Relaxed surfaces of NaPd6Zn2 (P42/mnm)

Miller indices refer to the conventional cell with roughly a = 8.2 Å, c = 4.0 Å. A slab's termination, or an adsorbate's site, needn't be the most stable one. Unless it was free, the lattice is the bulk crystal's, which may come from another functional.

A (301) slab (8 Na, 48 Pd and 16 Zn atoms), relaxed in RPBE with the first 36 atoms held:
72
Lattice="8.4475 0 0 0 14.7575 0 0 0 22.024" pbc="T T F"
Zn 5.801 1.792 9.719
Zn 6.87 9.171 9.719
Pd 7.084 4.18 9.821
Pd 5.635 6.656 9.798
Pd 5.587 11.559 9.821
Pd 7.037 14.035 9.798
Pd 0.073 1.697 9.855
Pd 2.86 1.67 9.894
Pd 4.297 4.153 9.86
Na 0 6.615 9.858
Pd 2.813 6.573 9.917
Pd 1.364 9.049 9.894
Pd 4.151 9.076 9.855
Pd 8.375 11.532 9.86
Pd 1.411 13.952 9.917
Na 4.224 13.993 9.858
Zn 1.577 4.058 9.996
Zn 2.647 11.437 9.996
Zn 5.801 5.1 12.028
Zn 6.87 12.478 12.028
Pd 5.587 0.109 12.13
Pd 7.037 2.585 12.107
Pd 7.084 7.488 12.13
Pd 5.635 9.964 12.107
Pd 8.375 0.082 12.169
Pd 1.411 2.502 12.226
Na 4.224 2.543 12.166
Pd 0.073 5.004 12.164
Pd 2.86 4.978 12.203
Pd 4.297 7.461 12.169
Na 0 9.922 12.166
Pd 2.813 9.88 12.226
Pd 1.364 12.356 12.203
Pd 4.151 12.383 12.164
Zn 1.577 7.366 12.305
Zn 2.647 14.744 12.305
Na 0.012 3.254 6.597
Na 4.212 10.633 6.597
Pd 4.311 0.843 7.565
Pd 7.093 0.843 7.566
Pd 5.621 3.365 7.561
Pd 4.144 5.792 7.554
Zn 6.862 5.837 7.574
Pd 5.579 8.221 7.566
Pd 8.36 8.221 7.565
Pd 7.05 10.743 7.561
Pd 0.08 13.171 7.554
Zn 5.809 13.216 7.574
Pd 2.774 3.245 7.675
Pd 1.296 5.678 7.68
Pd 1.45 10.624 7.675
Pd 2.928 13.056 7.68
Zn 1.576 0.696 7.76
Zn 2.648 8.075 7.76
Zn 6.872 1.083 14.264
Pd 5.519 3.48 14.344
Pd 6.997 5.913 14.349
Zn 5.8 8.462 14.264
Pd 7.152 10.859 14.344
Pd 5.674 13.292 14.349
Zn 2.638 3.321 14.45
Zn 1.585 10.699 14.45
Pd 1.355 0.936 14.458
Pd 4.137 0.937 14.459
Pd 8.367 3.366 14.47
Pd 1.397 5.793 14.463
Pd 0.087 8.315 14.459
Pd 2.869 8.315 14.458
Pd 4.304 10.744 14.47
Pd 2.827 13.172 14.463
Na 4.236 5.903 15.427
Na 8.435 13.282 15.427

A (301) slab with H added as an adsorbate (1 H, 8 Na, 48 Pd and 16 Zn atoms), relaxed in RPBE with the first 36 atoms held:
73
Lattice="8.4475 0 0 0 14.7575 0 0 0 22.024" pbc="T T F"
Na 0.012 3.254 5.347
Na 4.212 10.633 5.347
Pd 4.311 0.843 6.315
Pd 7.093 0.843 6.316
Pd 5.621 3.365 6.311
Pd 4.144 5.792 6.304
Zn 6.862 5.837 6.324
Pd 5.579 8.221 6.316
Pd 8.36 8.221 6.315
Pd 7.05 10.743 6.311
Pd 0.08 13.171 6.304
Zn 5.809 13.216 6.324
Pd 2.774 3.245 6.425
Pd 1.296 5.678 6.43
Pd 1.45 10.624 6.425
Pd 2.928 13.056 6.43
Zn 1.576 0.696 6.51
Zn 2.648 8.075 6.51
Zn 5.801 1.792 8.469
Pd 5.635 6.656 8.548
Zn 6.87 9.171 8.469
Pd 7.037 14.035 8.548
Pd 0.073 1.697 8.605
Pd 2.86 1.67 8.644
Pd 4.297 4.153 8.61
Pd 7.084 4.18 8.571
Na 0 6.615 8.608
Pd 1.364 9.049 8.644
Pd 4.151 9.076 8.605
Pd 8.375 11.532 8.61
Pd 5.587 11.559 8.571
Na 4.224 13.993 8.608
Zn 1.577 4.058 8.746
Pd 2.813 6.573 8.667
Zn 2.647 11.437 8.746
Pd 1.411 13.952 8.667
Pd 5.55 0.142 10.818
Pd 7.025 2.619 10.809
Zn 5.782 5.127 10.815
Pd 7.116 7.521 10.81
Pd 5.641 10.001 10.818
Zn 6.893 12.505 10.811
Pd 1.382 2.509 10.912
Na 4.202 2.523 10.875
Pd 0.135 5.018 10.874
Na 0.014 9.912 10.861
Pd 2.838 9.892 10.919
Pd 4.09 12.395 10.871
Zn 2.618 -0.001 11.036
Pd 8.322 0.071 11.005
Zn 1.603 7.385 11.033
Pd 4.341 7.445 11.005
Pd 2.995 5.019 11.095
Pd 1.232 12.402 11.113
Zn 6.827 1.145 12.982
Pd 5.487 3.541 13.039
Zn 5.855 8.515 12.984
Pd 7.204 10.921 13.047
Pd 7.004 5.965 13.057
Pd 5.704 13.333 13.054
Pd 1.376 0.999 13.225
Zn 2.615 3.362 13.179
Pd 8.345 3.402 13.169
Pd 1.375 5.845 13.221
Pd 0.092 8.355 13.189
Pd 2.86 8.369 13.201
Zn 1.602 10.718 13.181
Pd 4.322 10.792 13.176
Pd 4.153 0.987 13.252
Pd 2.884 13.21 13.267
H 2.587 0.011 14.085
Na 4.24 5.962 14.187
Na 0.028 13.347 14.231

A (301) slab with H added as an adsorbate (1 H, 8 Na, 48 Pd and 16 Zn atoms), relaxed in RPBE with the first 36 atoms held:
73
Lattice="8.4475 0 0 0 14.7575 0 0 0 22.024" pbc="T T F"
Na 0.012 3.254 5.347
Na 4.212 10.633 5.347
Pd 4.311 0.843 6.315
Pd 7.093 0.843 6.316
Pd 5.621 3.365 6.311
Pd 4.144 5.792 6.304
Zn 6.862 5.837 6.324
Pd 5.579 8.221 6.316
Pd 8.36 8.221 6.315
Pd 7.05 10.743 6.311
Pd 0.08 13.171 6.304
Zn 5.809 13.216 6.324
Pd 2.774 3.245 6.425
Pd 1.296 5.678 6.43
Pd 1.45 10.624 6.425
Pd 2.928 13.056 6.43
Zn 1.576 0.696 6.51
Zn 2.648 8.075 6.51
Zn 5.801 1.792 8.469
Pd 5.635 6.656 8.548
Zn 6.87 9.171 8.469
Pd 7.037 14.035 8.548
Pd 0.073 1.697 8.605
Pd 2.86 1.67 8.644
Pd 4.297 4.153 8.61
Pd 7.084 4.18 8.571
Na 0 6.615 8.608
Pd 1.364 9.049 8.644
Pd 4.151 9.076 8.605
Pd 8.375 11.532 8.61
Pd 5.587 11.559 8.571
Na 4.224 13.993 8.608
Zn 1.577 4.058 8.746
Pd 2.813 6.573 8.667
Zn 2.647 11.437 8.746
Pd 1.411 13.952 8.667
Pd 5.549 0.134 10.815
Pd 7.023 2.609 10.818
Zn 5.773 5.114 10.799
Pd 7.11 7.527 10.805
Pd 5.638 9.996 10.81
Zn 6.882 12.504 10.818
Pd 1.38 2.5 10.919
Na 4.203 2.527 10.858
Pd 0.124 5.009 10.871
Na 0.01 9.914 10.859
Pd 2.835 9.874 10.918
Pd 4.08 12.391 10.87
Pd 8.324 0.065 11.003
Zn 1.598 7.381 11.026
Pd 4.349 7.43 11.022
Zn 2.616 14.755 11.035
Pd 2.986 5.022 11.114
Pd 1.225 12.397 11.098
Zn 6.805 1.124 12.985
Pd 5.444 3.542 13.045
Zn 5.825 8.536 12.99
Pd 7.18 10.922 13.042
Pd 6.966 5.986 13.063
Pd 5.653 13.331 13.06
Pd 1.344 0.98 13.2
Pd 4.114 0.967 13.182
Zn 2.611 3.335 13.174
Pd 8.32 3.399 13.212
Pd 2.841 8.341 13.195
Pd 0.071 8.374 13.183
Zn 1.599 10.721 13.176
Pd 4.309 10.773 13.179
Pd 2.84 13.212 13.224
Pd 1.345 5.84 13.254
H 8.218 5.044 13.956
Na 4.225 5.951 14.236
Na 8.424 13.331 14.19

A (301) slab with H added as an adsorbate (1 H, 8 Na, 48 Pd and 16 Zn atoms), relaxed in RPBE with the first 36 atoms held:
73
Lattice="8.4475 0 0 0 14.7575 0 0 0 22.024" pbc="T T F"
Na 0.012 3.254 5.347
Na 4.212 10.633 5.347
Pd 4.311 0.843 6.315
Pd 7.093 0.843 6.316
Pd 5.621 3.365 6.311
Pd 4.144 5.792 6.304
Zn 6.862 5.837 6.324
Pd 5.579 8.221 6.316
Pd 8.36 8.221 6.315
Pd 7.05 10.743 6.311
Pd 0.08 13.171 6.304
Zn 5.809 13.216 6.324
Pd 2.774 3.245 6.425
Pd 1.296 5.678 6.43
Pd 1.45 10.624 6.425
Pd 2.928 13.056 6.43
Zn 1.576 0.696 6.51
Zn 2.648 8.075 6.51
Zn 5.801 1.792 8.469
Pd 5.635 6.656 8.548
Zn 6.87 9.171 8.469
Pd 7.037 14.035 8.548
Pd 0.073 1.697 8.605
Pd 2.86 1.67 8.644
Pd 4.297 4.153 8.61
Pd 7.084 4.18 8.571
Na 0 6.615 8.608
Pd 1.364 9.049 8.644
Pd 4.151 9.076 8.605
Pd 8.375 11.532 8.61
Pd 5.587 11.559 8.571
Na 4.224 13.993 8.608
Zn 1.577 4.058 8.746
Pd 2.813 6.573 8.667
Zn 2.647 11.437 8.746
Pd 1.411 13.952 8.667
Pd 5.552 0.129 10.812
Pd 7.011 2.61 10.821
Zn 5.768 5.11 10.821
Pd 7.107 7.51 10.815
Pd 5.639 9.986 10.806
Zn 6.887 12.495 10.816
Pd 1.375 2.5 10.926
Na 4.205 2.526 10.865
Pd 0.119 5.003 10.866
Na 0.01 9.903 10.861
Pd 2.834 9.873 10.913
Pd 4.083 12.386 10.866
Pd 8.327 0.059 11
Zn 1.593 7.372 11.021
Pd 4.338 7.429 11.006
Zn 2.618 14.75 11.027
Pd 2.98 5.006 11.085
Pd 1.227 12.39 11.093
Zn 6.822 1.098 12.982
Zn 5.83 8.515 12.984
Pd 7.183 10.898 13.044
Pd 5.448 3.472 13.135
Pd 6.991 5.952 13.069
Pd 5.661 13.313 13.053
Pd 4.114 0.945 13.166
Pd 1.357 0.964 13.194
Zn 2.606 3.325 13.177
Pd 8.326 3.382 13.21
Pd 1.378 5.829 13.207
Pd 0.076 8.334 13.174
Pd 2.843 8.343 13.192
Zn 1.6 10.71 13.174
Pd 4.314 10.76 13.173
Pd 2.839 13.192 13.219
H 6.861 4.384 13.893
Na 4.243 5.933 14.218
Na 8.428 13.313 14.191

A (301) slab with O2H added as an adsorbate (1 H, 8 Na, 2 O, 48 Pd and 16 Zn atoms), relaxed in RPBE with the first 36 atoms held:
75
Lattice="8.4475 0 0 0 14.7575 0 0 0 22.024" pbc="T T F"
Na 0.012 3.254 5.347
Na 4.212 10.633 5.347
Pd 4.311 0.843 6.315
Pd 7.093 0.843 6.316
Pd 5.621 3.365 6.311
Pd 4.144 5.792 6.304
Zn 6.862 5.837 6.324
Pd 5.579 8.221 6.316
Pd 8.36 8.221 6.315
Pd 7.05 10.743 6.311
Pd 0.08 13.171 6.304
Zn 5.809 13.216 6.324
Pd 2.774 3.245 6.425
Pd 1.296 5.678 6.43
Pd 1.45 10.624 6.425
Pd 2.928 13.056 6.43
Zn 1.576 0.696 6.51
Zn 2.648 8.075 6.51
Zn 5.801 1.792 8.469
Pd 5.635 6.656 8.548
Zn 6.87 9.171 8.469
Pd 7.037 14.035 8.548
Pd 0.073 1.697 8.605
Pd 2.86 1.67 8.644
Pd 4.297 4.153 8.61
Pd 7.084 4.18 8.571
Na 0 6.615 8.608
Pd 1.364 9.049 8.644
Pd 4.151 9.076 8.605
Pd 8.375 11.532 8.61
Pd 5.587 11.559 8.571
Na 4.224 13.993 8.608
Zn 1.577 4.058 8.746
Pd 2.813 6.573 8.667
Zn 2.647 11.437 8.746
Pd 1.411 13.952 8.667
Pd 5.517 0.134 10.847
Pd 6.979 2.598 10.781
Zn 5.747 5.098 10.819
Pd 7.092 7.529 10.797
Pd 5.637 9.976 10.815
Zn 6.902 12.49 10.799
Pd 1.361 2.531 10.903
Pd 0.075 5.042 10.866
Na 0.011 9.913 10.852
Pd 2.835 9.852 10.92
Pd 4.099 12.368 10.858
Pd 8.343 0.046 10.958
Pd 2.881 5.018 10.998
Zn 1.565 7.386 11.023
Pd 4.321 7.394 11.004
Zn 2.65 14.742 10.998
Na 4.127 2.555 11.084
Pd 1.252 12.385 11.1
Zn 6.979 1.035 12.947
Pd 6.95 5.953 13.029
Zn 5.804 8.47 12.995
Pd 5.728 13.254 13.038
Pd 1.441 0.922 13.14
Pd 8.395 3.366 13.097
Pd 5.735 3.452 13.145
Pd 7.196 10.858 13.051
Pd 1.337 5.863 13.182
Pd 0.07 8.339 13.157
Pd 2.872 8.328 13.201
Zn 1.617 10.686 13.168
Pd 4.326 10.753 13.177
Pd 2.919 13.211 13.195
Pd 4.273 0.87 13.375
Zn 2.37 3.378 13.782
O 4.153 2.772 14.22
Na 0.054 13.281 14.184
Na 4.345 5.804 14.566
O 2.335 5.03 15.097
H 1.599 4.994 15.726

A (301) slab with O2H added as an adsorbate (1 H, 8 Na, 2 O, 48 Pd and 16 Zn atoms), relaxed in RPBE with the first 36 atoms held:
75
Lattice="8.4475 0 0 0 14.7575 0 0 0 22.024" pbc="T T F"
Na 0.012 3.254 5.347
Na 4.212 10.633 5.347
Pd 4.311 0.843 6.315
Pd 7.093 0.843 6.316
Pd 5.621 3.365 6.311
Pd 4.144 5.792 6.304
Zn 6.862 5.837 6.324
Pd 5.579 8.221 6.316
Pd 8.36 8.221 6.315
Pd 7.05 10.743 6.311
Pd 0.08 13.171 6.304
Zn 5.809 13.216 6.324
Pd 2.774 3.245 6.425
Pd 1.296 5.678 6.43
Pd 1.45 10.624 6.425
Pd 2.928 13.056 6.43
Zn 1.576 0.696 6.51
Zn 2.648 8.075 6.51
Zn 5.801 1.792 8.469
Pd 5.635 6.656 8.548
Zn 6.87 9.171 8.469
Pd 7.037 14.035 8.548
Pd 0.073 1.697 8.605
Pd 2.86 1.67 8.644
Pd 4.297 4.153 8.61
Pd 7.084 4.18 8.571
Na 0 6.615 8.608
Pd 1.364 9.049 8.644
Pd 4.151 9.076 8.605
Pd 8.375 11.532 8.61
Pd 5.587 11.559 8.571
Na 4.224 13.993 8.608
Zn 1.577 4.058 8.746
Pd 2.813 6.573 8.667
Zn 2.647 11.437 8.746
Pd 1.411 13.952 8.667
Pd 5.574 0.133 10.799
Pd 7.013 2.613 10.827
Zn 5.758 5.111 10.823
Pd 7.106 7.517 10.804
Pd 5.643 9.985 10.809
Zn 6.906 12.491 10.809
Pd 1.396 2.513 10.931
Na 4.201 2.548 10.908
Pd 0.097 5.006 10.859
Na 0.013 9.908 10.858
Pd 2.839 9.887 10.911
Pd 4.103 12.392 10.863
Pd 8.345 0.055 10.986
Zn 1.586 7.396 11.005
Pd 4.326 7.419 11.007
Zn 2.626 14.754 11.016
Pd 2.933 5.014 11.062
Pd 1.246 12.387 11.084
Zn 6.888 1.072 12.981
Pd 6.969 5.961 13.043
Zn 5.826 8.502 12.98
Pd 7.19 10.897 13.043
Pd 5.696 13.29 13.042
Pd 4.176 0.871 13.133
Pd 5.612 3.429 13.111
Pd 1.388 0.948 13.192
Pd 8.379 3.393 13.166
Pd 1.337 5.881 13.17
Pd 0.066 8.358 13.178
Pd 2.834 8.353 13.182
Zn 1.598 10.713 13.177
Pd 4.323 10.755 13.174
Pd 2.854 13.183 13.213
Zn 2.532 3.387 13.273
Na 0.004 13.301 14.213
Na 4.27 6.116 14.478
O 4.026 3.886 14.621
H 4.128 2.259 15.654
O 4.079 3.194 15.944

A (301) slab (8 Na, 48 Pd and 16 Zn atoms), relaxed in RPBE with the first 36 atoms held:
72
Lattice="8.4475 0 0 0 14.7575 0 0 0 22.024" pbc="T T F"
Na 0.012 3.254 5.347
Na 4.212 10.633 5.347
Pd 4.311 0.843 6.315
Pd 7.093 0.843 6.316
Pd 5.621 3.365 6.311
Pd 4.144 5.792 6.304
Zn 6.862 5.837 6.324
Pd 5.579 8.221 6.316
Pd 8.36 8.221 6.315
Pd 7.05 10.743 6.311
Pd 0.08 13.171 6.304
Zn 5.809 13.216 6.324
Pd 2.774 3.245 6.425
Pd 1.296 5.678 6.43
Pd 1.45 10.624 6.425
Pd 2.928 13.056 6.43
Zn 1.576 0.696 6.51
Zn 2.648 8.075 6.51
Zn 5.801 1.792 8.469
Pd 5.635 6.656 8.548
Zn 6.87 9.171 8.469
Pd 7.037 14.035 8.548
Pd 0.073 1.697 8.605
Pd 2.86 1.67 8.644
Pd 4.297 4.153 8.61
Pd 7.084 4.18 8.571
Na 0 6.615 8.608
Pd 1.364 9.049 8.644
Pd 4.151 9.076 8.605
Pd 8.375 11.532 8.61
Pd 5.587 11.559 8.571
Na 4.224 13.993 8.608
Zn 1.577 4.058 8.746
Pd 2.813 6.573 8.667
Zn 2.647 11.437 8.746
Pd 1.411 13.952 8.667
Pd 5.557 0.137 10.817
Pd 7.029 2.616 10.812
Zn 5.782 5.123 10.816
Pd 7.115 7.515 10.814
Pd 5.641 9.994 10.813
Zn 6.891 12.501 10.82
Pd 1.386 2.508 10.917
Na 4.208 2.527 10.861
Pd 0.135 5.015 10.871
Na 0.013 9.908 10.865
Pd 2.837 9.882 10.917
Pd 4.09 12.393 10.87
Zn 2.623 0.004 11.034
Pd 8.332 0.064 11.01
Zn 1.603 7.38 11.034
Pd 4.342 7.441 11.009
Pd 2.995 5.019 11.106
Pd 1.236 12.397 11.093
Zn 6.82 1.144 12.989
Pd 5.464 3.548 13.036
Zn 5.846 8.513 12.989
Pd 7.189 10.912 13.049
Pd 7 5.955 13.057
Pd 5.665 13.335 13.059
Pd 1.371 0.992 13.202
Pd 4.134 0.978 13.19
Zn 2.624 3.349 13.18
Pd 8.341 3.4 13.18
Pd 1.369 5.835 13.223
Pd 0.092 8.349 13.186
Pd 2.858 8.358 13.201
Zn 1.605 10.722 13.176
Pd 4.324 10.776 13.178
Pd 2.853 13.217 13.217
Na 4.225 5.943 14.184
Na 8.438 13.335 14.163
